Relaxed structures from a DFT study of interstitial C at the coincidence interface of C54 TiSi2(001) with two sheets of graphene

They can include metastable forms and reference structures, such as a clean host or a free molecule. Learned potentials proposed many of the starting structures, and made any amorphous part.

A slab (C49Si42Ti21), relaxed in r2SCAN+rVV10 with the first 33 atoms held:
112
Lattice="7.103 4.1253 0 -7.1453 4.1253 0 0 0 32.85" pbc="T T F"
C 0.373 1.12 9.804
C -0.817 1.809 9.791
C 1.558 1.809 9.846
C -0.826 3.184 9.804
C 1.55 3.184 9.85
C 3.924 3.184 9.816
C -2.015 3.872 9.819
C 0.36 3.873 9.82
C 2.735 3.872 9.849
C 5.109 3.873 9.774
C -2.023 5.246 9.799
C 0.351 5.247 9.805
C 5.1 5.247 9.793
C -3.213 5.934 9.832
C -0.837 5.934 9.768
C -0.845 7.309 9.757
C 0.34 7.997 9.791
C -3.199 3.184 9.867
C -4.39 3.873 9.879
C -4.398 5.246 9.863
C 2.726 5.246 9.866
C 1.536 5.935 9.852
C 3.912 5.934 9.851
C 1.527 7.309 9.851
Ti 0.351 2.51 13.166
Si -1.908 3.836 13.214
Si 2.838 3.839 13.213
Si -4.543 5.298 13.215
Si 0.211 5.307 13.21
Si 4.976 5.291 13.208
Ti -2.051 6.631 13.166
Ti 2.7 6.632 13.16
Si 0.426 7.975 13.204
C 0.91 0.79 4.55
C 0.24 1.177 5.836
C -5.587 4.538 5.853
C 0.287 2.539 6.252
C 6.197 4.571 6.254
C -4.446 5.27 6.28
C 1.467 7.303 6.268
C 2.672 2.503 6.411
C 1.469 3.2 6.396
C 0.283 6.641 6.389
C -0.92 7.338 6.389
C -2.086 2.517 6.5
C -3.264 3.199 6.514
C -0.888 3.205 6.487
C -3.282 4.584 6.517
C 5.035 5.256 6.5
C 2.64 6.637 6.514
C 3.85 3.195 6.609
C -0.9 4.577 6.628
C 1.468 4.569 6.592
C -2.095 5.269 6.644
C 0.285 5.272 6.582
C 2.653 5.264 6.649
C -2.096 6.647 6.6
C 3.849 4.573 6.651
Si 1.553 1.842 15.323
Si -0.86 3.17 15.323
Si 3.889 3.172 15.323
Ti -3.227 4.568 15.273
Ti 1.522 4.569 15.278
Ti 6.272 4.566 15.286
Si -0.842 5.964 15.324
Si 3.908 5.962 15.315
Si 1.489 7.298 15.315
Si -0.801 1.821 17.447
Si -3.26 3.184 17.435
Ti -5.603 4.57 17.44
Ti -0.853 4.566 17.448
Ti 3.897 4.568 17.441
Si -3.199 5.949 17.446
Si 1.551 5.955 17.449
Si 1.491 3.188 17.454
Si -0.899 7.308 17.453
Si 0.325 1.117 19.568
Ti -2.032 2.51 19.553
Ti 2.723 2.509 19.57
Si -4.38 3.9 19.551
Si 0.368 3.9 19.586
Si 5.121 3.898 19.561
Si -2.078 5.233 19.569
Si 2.671 5.226 19.561
Ti 0.323 6.623 19.582
Ti 0.341 2.496 21.706
Si -1.993 3.904 21.694
Si 2.76 3.916 21.734
Si -4.44 5.216 21.682
Si 0.293 5.233 21.748
Si 5.024 5.227 21.672
Ti -2.045 6.629 21.683
Ti 2.682 6.628 21.654
Si 0.334 8.022 21.698
Si -3.154 1.99 23.733
Si 1.634 1.874 23.813
Si -5.534 3.256 23.783
Ti 6.254 4.589 23.822
Si -0.863 3.125 23.859
Si 3.929 3.094 23.885
Ti -3.196 4.607 23.867
Ti 1.528 4.577 23.917
Si -0.888 5.991 23.897
Si 3.592 4.744 25.64
Si 0.797 6.298 25.769
Si 1.256 2.993 25.901
Ti -0.97 4.428 25.971
Ti -5.658 4.602 25.965
Si -0.9 1.761 26.126
Si -3.381 3.242 26.078
Ti 5.641 3.284 26.135
Si -3.337 5.632 26.36

A slab (C48Si42Ti21), relaxed in r2SCAN+rVV10 with the first 33 atoms held:
111
Lattice="7.103 4.1253 0 -7.1453 4.1253 0 0 0 32.85" pbc="T T F"
C 0.373 1.12 9.804
C -0.817 1.809 9.791
C 1.558 1.809 9.846
C -0.826 3.184 9.804
C 1.55 3.184 9.85
C 3.924 3.184 9.816
C -2.015 3.872 9.819
C 0.36 3.873 9.82
C 2.735 3.872 9.849
C 5.109 3.873 9.774
C -2.023 5.246 9.799
C 0.351 5.247 9.805
C 5.1 5.247 9.793
C -3.213 5.934 9.832
C -0.837 5.934 9.768
C -0.845 7.309 9.757
C 0.34 7.997 9.791
C -3.199 3.184 9.867
C -4.39 3.873 9.879
C -4.398 5.246 9.863
C 2.726 5.246 9.866
C 1.536 5.935 9.852
C 3.912 5.934 9.851
C 1.527 7.309 9.851
Ti 0.351 2.51 13.166
Si -1.908 3.836 13.214
Si 2.838 3.839 13.213
Si -4.543 5.298 13.215
Si 0.211 5.307 13.21
Si 4.976 5.291 13.208
Ti -2.051 6.631 13.166
Ti 2.7 6.632 13.16
Si 0.426 7.975 13.204
C -0.863 0.553 6.473
C -2.053 1.241 6.482
C 0.322 1.241 6.485
C -4.436 2.615 6.506
C -2.061 2.615 6.489
C 0.314 2.615 6.488
C 2.688 2.615 6.498
C -5.626 3.304 6.497
C -3.251 3.304 6.502
C -0.876 3.304 6.483
C 1.499 3.304 6.497
C 3.873 3.304 6.487
C -5.634 4.678 6.497
C -3.259 4.678 6.498
C -0.884 4.678 6.479
C 1.49 4.678 6.495
C 3.865 4.678 6.49
C -4.449 5.367 6.503
C -2.074 5.367 6.481
C 0.301 5.367 6.482
C 2.675 5.366 6.501
C -2.082 6.741 6.474
C 0.292 6.741 6.479
C -0.897 7.429 6.469
Si 1.555 1.844 15.323
Si -0.859 3.172 15.323
Si 3.891 3.173 15.323
Ti -3.225 4.57 15.273
Ti 1.524 4.571 15.278
Ti 6.274 4.568 15.286
Si -0.841 5.966 15.324
Si 3.909 5.964 15.315
Si 1.491 7.3 15.316
Si -0.797 1.823 17.447
Si -3.256 3.186 17.436
Ti -5.599 4.572 17.44
Ti -0.849 4.568 17.448
Ti 3.901 4.57 17.441
Si -3.195 5.951 17.446
Si 1.555 5.957 17.449
Si 1.494 3.19 17.454
Si -0.895 7.31 17.453
Si 0.33 1.12 19.568
Ti -2.028 2.513 19.553
Ti 2.728 2.512 19.57
Si -4.375 3.903 19.551
Si 0.372 3.903 19.586
Si 5.126 3.901 19.561
Si -2.074 5.236 19.569
Si 2.675 5.228 19.561
Ti 0.327 6.626 19.582
Ti 0.347 2.499 21.706
Si -1.987 3.907 21.694
Si 2.766 3.919 21.734
Si -4.434 5.219 21.682
Si 0.299 5.236 21.748
Si 5.031 5.23 21.673
Ti -2.038 6.632 21.683
Ti 2.688 6.631 21.655
Si 0.34 8.025 21.698
Si -3.147 1.993 23.733
Si 1.64 1.877 23.813
Si -5.528 3.26 23.783
Ti 6.261 4.592 23.822
Si -0.856 3.128 23.86
Si 3.936 3.097 23.885
Ti -3.189 4.611 23.867
Ti 1.535 4.58 23.917
Si -0.881 5.995 23.898
Si 3.6 4.748 25.64
Si 0.806 6.302 25.77
Si 1.264 2.996 25.901
Ti -0.962 4.431 25.971
Ti -5.649 4.606 25.966
Si -0.891 1.765 26.126
Si -3.372 3.246 26.078
Ti 5.651 3.289 26.136
Si -3.327 5.637 26.358

A slab (C49Si42Ti21), relaxed in r2SCAN+rVV10 with the first 33 atoms held:
112
Lattice="7.103 4.1253 0 -7.1453 4.1253 0 0 0 32.85" pbc="T T F"
C 0.373 1.12 9.804
C -0.817 1.809 9.791
C 1.558 1.809 9.846
C -0.826 3.184 9.804
C 1.55 3.184 9.85
C 3.924 3.184 9.816
C -2.015 3.872 9.819
C 0.36 3.873 9.82
C 2.735 3.872 9.849
C 5.109 3.873 9.774
C -2.023 5.246 9.799
C 0.351 5.247 9.805
C 5.1 5.247 9.793
C -3.213 5.934 9.832
C -0.837 5.934 9.768
C -0.845 7.309 9.757
C 0.34 7.997 9.791
C -3.199 3.184 9.867
C -4.39 3.873 9.879
C -4.398 5.246 9.863
C 2.726 5.246 9.866
C 1.536 5.935 9.852
C 3.912 5.934 9.851
C 1.527 7.309 9.851
Ti 0.351 2.51 13.166
Si -1.908 3.836 13.214
Si 2.838 3.839 13.213
Si -4.543 5.298 13.215
Si 0.211 5.307 13.21
Si 4.976 5.291 13.208
Ti -2.051 6.631 13.166
Ti 2.7 6.632 13.16
Si 0.426 7.975 13.204
C 2.765 6.62 5.543
C -0.787 1.819 6.411
C 1.598 1.788 6.42
C -1.961 2.508 6.387
C 0.413 2.495 6.43
C 2.788 2.484 6.421
C -4.344 3.801 6.359
C 2.779 3.848 6.401
C -1.952 3.88 6.399
C 0.423 3.875 6.418
C 5.136 3.875 6.403
C 1.601 4.55 6.39
C -5.546 4.552 6.388
C -3.148 4.552 6.39
C -0.776 4.563 6.415
C 3.954 4.551 6.383
C 6.33 4.563 6.404
C -3.164 5.912 6.414
C -0.78 5.944 6.406
C 1.639 5.965 6.355
C 3.897 5.965 6.356
C -1.983 6.62 6.418
C 0.39 6.633 6.379
C 0.365 8.005 6.388
C 2.764 6.62 7.124
Si 1.554 1.844 15.323
Si -0.859 3.172 15.323
Si 3.89 3.173 15.323
Ti -3.225 4.569 15.273
Ti 1.524 4.571 15.278
Ti 6.274 4.568 15.286
Si -0.841 5.966 15.324
Si 3.909 5.964 15.315
Si 1.49 7.3 15.316
Si -0.798 1.823 17.447
Si -3.258 3.185 17.436
Ti -5.601 4.571 17.44
Ti -0.85 4.567 17.448
Ti 3.899 4.569 17.441
Si -3.196 5.951 17.446
Si 1.553 5.956 17.449
Si 1.493 3.19 17.454
Si -0.897 7.309 17.453
Si 0.328 1.119 19.568
Ti -2.029 2.512 19.553
Ti 2.726 2.511 19.57
Si -4.377 3.902 19.551
Si 0.371 3.902 19.586
Si 5.124 3.9 19.561
Si -2.075 5.235 19.569
Si 2.674 5.228 19.561
Ti 0.326 6.625 19.582
Ti 0.345 2.499 21.707
Si -1.989 3.906 21.694
Si 2.764 3.918 21.734
Si -4.436 5.218 21.682
Si 0.297 5.235 21.748
Si 5.029 5.229 21.673
Ti -2.04 6.632 21.683
Ti 2.686 6.63 21.655
Si 0.338 8.024 21.698
Si -3.149 1.992 23.734
Si 1.638 1.876 23.813
Si -5.53 3.258 23.783
Ti 6.259 4.591 23.822
Si -0.859 3.127 23.86
Si 3.933 3.096 23.885
Ti -3.191 4.61 23.867
Ti 1.533 4.579 23.917
Si -0.884 5.994 23.898
Si 3.598 4.747 25.64
Si 0.803 6.3 25.77
Si 1.261 2.995 25.901
Ti -0.965 4.43 25.972
Ti -5.653 4.604 25.965
Si -0.895 1.763 26.127
Si -3.376 3.244 26.078
Ti 5.646 3.285 26.135
Si -3.332 5.635 26.359

A slab (C48Si42Ti21), relaxed in r2SCAN+rVV10 with the first 33 atoms held:
111
Lattice="7.103 4.1253 0 -7.1453 4.1253 0 0 0 32.85" pbc="T T F"
C 0.373 1.12 9.804
C -0.817 1.809 9.791
C 1.558 1.809 9.846
C -0.826 3.184 9.804
C 1.55 3.184 9.85
C 3.924 3.184 9.816
C -2.015 3.872 9.819
C 0.36 3.873 9.82
C 2.735 3.872 9.849
C 5.109 3.873 9.774
C -2.023 5.246 9.799
C 0.351 5.247 9.805
C 5.1 5.247 9.793
C -3.213 5.934 9.832
C -0.837 5.934 9.768
C -0.845 7.309 9.757
C 0.34 7.997 9.791
C -3.199 3.184 9.867
C -4.39 3.873 9.879
C -4.398 5.246 9.863
C 2.726 5.246 9.866
C 1.536 5.935 9.852
C 3.912 5.934 9.851
C 1.527 7.309 9.851
Ti 0.351 2.51 13.166
Si -1.908 3.836 13.214
Si 2.838 3.839 13.213
Si -4.543 5.298 13.215
Si 0.211 5.307 13.21
Si 4.976 5.291 13.208
Ti -2.051 6.631 13.166
Ti 2.7 6.632 13.16
Si 0.426 7.975 13.204
C -0.721 0.477 6.481
C -3.104 1.851 6.505
C -0.729 1.851 6.489
C 1.645 1.851 6.508
C -4.294 2.539 6.515
C -1.919 2.539 6.496
C 0.456 2.539 6.498
C 2.83 2.539 6.508
C -6.677 3.913 6.49
C -4.302 3.913 6.516
C -1.927 3.913 6.496
C 0.447 3.913 6.497
C 2.822 3.913 6.507
C 5.197 3.913 6.482
C -5.492 4.602 6.507
C -3.117 4.602 6.507
C -0.742 4.602 6.488
C 1.633 4.602 6.506
C 4.007 4.602 6.498
C -3.125 5.976 6.5
C -0.751 5.976 6.481
C 1.624 5.976 6.507
C -1.94 6.664 6.483
C 0.435 6.665 6.49
Si 1.554 1.844 15.323
Si -0.86 3.171 15.323
Si 3.89 3.172 15.323
Ti -3.226 4.569 15.273
Ti 1.523 4.57 15.278
Ti 6.273 4.567 15.286
Si -0.841 5.965 15.324
Si 3.909 5.963 15.315
Si 1.49 7.299 15.316
Si -0.799 1.822 17.447
Si -3.258 3.185 17.436
Ti -5.601 4.571 17.44
Ti -0.851 4.567 17.448
Ti 3.899 4.569 17.441
Si -3.197 5.95 17.446
Si 1.553 5.956 17.45
Si 1.492 3.189 17.454
Si -0.897 7.309 17.453
Si 0.327 1.118 19.568
Ti -2.03 2.511 19.553
Ti 2.725 2.51 19.57
Si -4.377 3.902 19.552
Si 0.37 3.901 19.586
Si 5.123 3.9 19.561
Si -2.076 5.234 19.569
Si 2.673 5.227 19.561
Ti 0.325 6.624 19.582
Ti 0.344 2.498 21.706
Si -1.99 3.906 21.694
Si 2.763 3.917 21.735
Si -4.437 5.218 21.682
Si 0.296 5.234 21.749
Si 5.027 5.228 21.673
Ti -2.042 6.631 21.683
Ti 2.685 6.629 21.655
Si 0.337 8.023 21.698
Si -3.15 1.993 23.733
Si 1.636 1.875 23.813
Si -5.532 3.257 23.784
Ti 6.257 4.59 23.822
Si -0.859 3.127 23.86
Si 3.932 3.095 23.886
Ti -3.193 4.609 23.867
Ti 1.532 4.578 23.917
Si -0.884 5.994 23.899
Si 3.6 4.747 25.639
Si 0.804 6.299 25.771
Si 1.26 2.994 25.901
Ti -0.965 4.429 25.972
Ti -5.653 4.604 25.966
Si -0.895 1.762 26.128
Si -3.376 3.244 26.078
Ti 5.648 3.286 26.137
Si -3.331 5.635 26.358

A slab (C49Si42Ti21), relaxed in r2SCAN+rVV10 with the first 33 atoms held:
112
Lattice="7.103 4.1253 0 -7.1453 4.1253 0 0 0 32.85" pbc="T T F"
C 0.373 1.12 9.804
C -0.817 1.809 9.791
C 1.558 1.809 9.846
C -0.826 3.184 9.804
C 1.55 3.184 9.85
C 3.924 3.184 9.816
C -2.015 3.872 9.819
C 0.36 3.873 9.82
C 2.735 3.872 9.849
C 5.109 3.873 9.774
C -2.023 5.246 9.799
C 0.351 5.247 9.805
C 5.1 5.247 9.793
C -3.213 5.934 9.832
C -0.837 5.934 9.768
C -0.845 7.309 9.757
C 0.34 7.997 9.791
C -3.199 3.184 9.867
C -4.39 3.873 9.879
C -4.398 5.246 9.863
C 2.726 5.246 9.866
C 1.536 5.935 9.852
C 3.912 5.934 9.851
C 1.527 7.309 9.851
Ti 0.351 2.51 13.166
Si -1.908 3.836 13.214
Si 2.838 3.839 13.213
Si -4.543 5.298 13.215
Si 0.211 5.307 13.21
Si 4.976 5.291 13.208
Ti -2.051 6.631 13.166
Ti 2.7 6.632 13.16
Si 0.426 7.975 13.204
C -2.088 6.585 5.517
C 5.055 3.767 6.332
C -3.21 5.93 6.342
C -0.951 5.931 6.329
C -0.867 1.753 6.396
C 1.517 1.785 6.409
C -2.061 2.45 6.406
C 0.314 2.46 6.415
C 2.687 2.474 6.38
C -4.425 3.84 6.419
C -2.069 3.813 6.384
C 0.287 3.84 6.401
C 2.662 3.845 6.393
C -5.624 4.528 6.413
C -3.248 4.515 6.38
C -0.894 4.516 6.365
C 1.482 4.528 6.412
C 3.854 4.518 6.378
C 6.252 4.517 6.362
C 1.468 5.91 6.412
C 3.853 5.879 6.413
C 0.294 6.598 6.368
C 2.668 6.585 6.434
C 0.303 7.971 6.379
C -2.081 6.586 7.096
Si 1.554 1.843 15.323
Si -0.86 3.171 15.323
Si 3.889 3.172 15.323
Ti -3.226 4.569 15.273
Ti 1.523 4.57 15.278
Ti 6.273 4.567 15.285
Si -0.842 5.965 15.324
Si 3.908 5.963 15.315
Si 1.49 7.299 15.315
Si -0.8 1.822 17.447
Si -3.259 3.185 17.435
Ti -5.602 4.571 17.44
Ti -0.852 4.566 17.448
Ti 3.898 4.568 17.441
Si -3.198 5.95 17.446
Si 1.552 5.955 17.449
Si 1.491 3.189 17.454
Si -0.899 7.308 17.453
Si 0.326 1.117 19.567
Ti -2.032 2.51 19.552
Ti 2.724 2.51 19.57
Si -4.379 3.901 19.551
Si 0.369 3.901 19.585
Si 5.122 3.899 19.561
Si -2.078 5.234 19.569
Si 2.671 5.226 19.561
Ti 0.323 6.624 19.582
Ti 0.342 2.497 21.706
Si -1.992 3.905 21.693
Si 2.761 3.917 21.734
Si -4.439 5.217 21.682
Si 0.294 5.233 21.748
Si 5.026 5.228 21.672
Ti -2.043 6.63 21.683
Ti 2.683 6.629 21.654
Si 0.335 8.022 21.697
Si -3.152 1.991 23.733
Si 1.634 1.875 23.812
Si -5.533 3.257 23.783
Ti 6.255 4.59 23.821
Si -0.862 3.126 23.859
Si 3.93 3.095 23.885
Ti -3.194 4.608 23.866
Ti 1.53 4.578 23.917
Si -0.886 5.992 23.898
Si 3.595 4.745 25.64
Si 0.801 6.299 25.77
Si 1.259 2.994 25.901
Ti -0.967 4.429 25.971
Ti -5.655 4.603 25.965
Si -0.897 1.762 26.126
Si -3.378 3.244 26.078
Ti 5.645 3.286 26.134
Si -3.334 5.635 26.357

A slab (C48Si42Ti21), relaxed in r2SCAN+rVV10 with the first 33 atoms held:
111
Lattice="7.103 4.1253 0 -7.1453 4.1253 0 0 0 32.85" pbc="T T F"
C 0.373 1.12 9.804
C -0.817 1.809 9.791
C 1.558 1.809 9.846
C -0.826 3.184 9.804
C 1.55 3.184 9.85
C 3.924 3.184 9.816
C -2.015 3.872 9.819
C 0.36 3.873 9.82
C 2.735 3.872 9.849
C 5.109 3.873 9.774
C -2.023 5.246 9.799
C 0.351 5.247 9.805
C 5.1 5.247 9.793
C -3.213 5.934 9.832
C -0.837 5.934 9.768
C -0.845 7.309 9.757
C 0.34 7.997 9.791
C -3.199 3.184 9.867
C -4.39 3.873 9.879
C -4.398 5.246 9.863
C 2.726 5.246 9.866
C 1.536 5.935 9.852
C 3.912 5.934 9.851
C 1.527 7.309 9.851
Ti 0.351 2.51 13.166
Si -1.908 3.836 13.214
Si 2.838 3.839 13.213
Si -4.543 5.298 13.215
Si 0.211 5.307 13.21
Si 4.976 5.291 13.208
Ti -2.051 6.631 13.166
Ti 2.7 6.632 13.16
Si 0.426 7.975 13.204
C -0.804 1.658 6.486
C 1.571 1.658 6.505
C -1.994 2.346 6.496
C 0.381 2.346 6.495
C 2.756 2.346 6.506
C -4.377 3.721 6.515
C -2.002 3.721 6.498
C 0.373 3.721 6.495
C 2.748 3.721 6.505
C 5.122 3.721 6.479
C -5.566 4.409 6.504
C -3.192 4.409 6.508
C -0.817 4.409 6.487
C 1.558 4.409 6.504
C 3.933 4.409 6.497
C 6.307 4.409 6.478
C -3.2 5.783 6.5
C -0.825 5.783 6.479
C 1.55 5.783 6.504
C 3.924 5.783 6.506
C -2.015 6.472 6.481
C 0.36 6.472 6.486
C 2.735 6.472 6.514
C 0.352 7.846 6.486
Si 1.554 1.844 15.323
Si -0.86 3.171 15.323
Si 3.89 3.172 15.323
Ti -3.225 4.569 15.273
Ti 1.523 4.57 15.278
Ti 6.273 4.567 15.286
Si -0.841 5.965 15.324
Si 3.909 5.964 15.315
Si 1.49 7.299 15.316
Si -0.799 1.822 17.448
Si -3.258 3.185 17.436
Ti -5.601 4.571 17.44
Ti -0.85 4.567 17.448
Ti 3.899 4.569 17.441
Si -3.197 5.95 17.446
Si 1.553 5.956 17.45
Si 1.493 3.189 17.454
Si -0.897 7.309 17.453
Si 0.327 1.118 19.568
Ti -2.03 2.511 19.553
Ti 2.726 2.51 19.57
Si -4.377 3.902 19.552
Si 0.37 3.901 19.586
Si 5.124 3.9 19.561
Si -2.076 5.234 19.569
Si 2.673 5.227 19.561
Ti 0.325 6.624 19.583
Ti 0.344 2.498 21.707
Si -1.989 3.906 21.694
Si 2.763 3.917 21.735
Si -4.438 5.218 21.683
Si 0.296 5.234 21.749
Si 5.028 5.228 21.673
Ti -2.041 6.631 21.683
Ti 2.685 6.629 21.656
Si 0.337 8.023 21.698
Si -3.15 1.992 23.734
Si 1.635 1.875 23.813
Si -5.532 3.257 23.784
Ti 6.257 4.59 23.822
Si -0.859 3.127 23.861
Si 3.932 3.094 23.885
Ti -3.193 4.608 23.867
Ti 1.532 4.579 23.917
Si -0.884 5.994 23.899
Si 3.598 4.746 25.64
Si 0.805 6.299 25.772
Si 1.262 2.995 25.902
Ti -0.964 4.43 25.973
Ti -5.653 4.604 25.966
Si -0.894 1.764 26.125
Si -3.375 3.245 26.078
Ti 5.648 3.287 26.135
Si -3.331 5.636 26.357
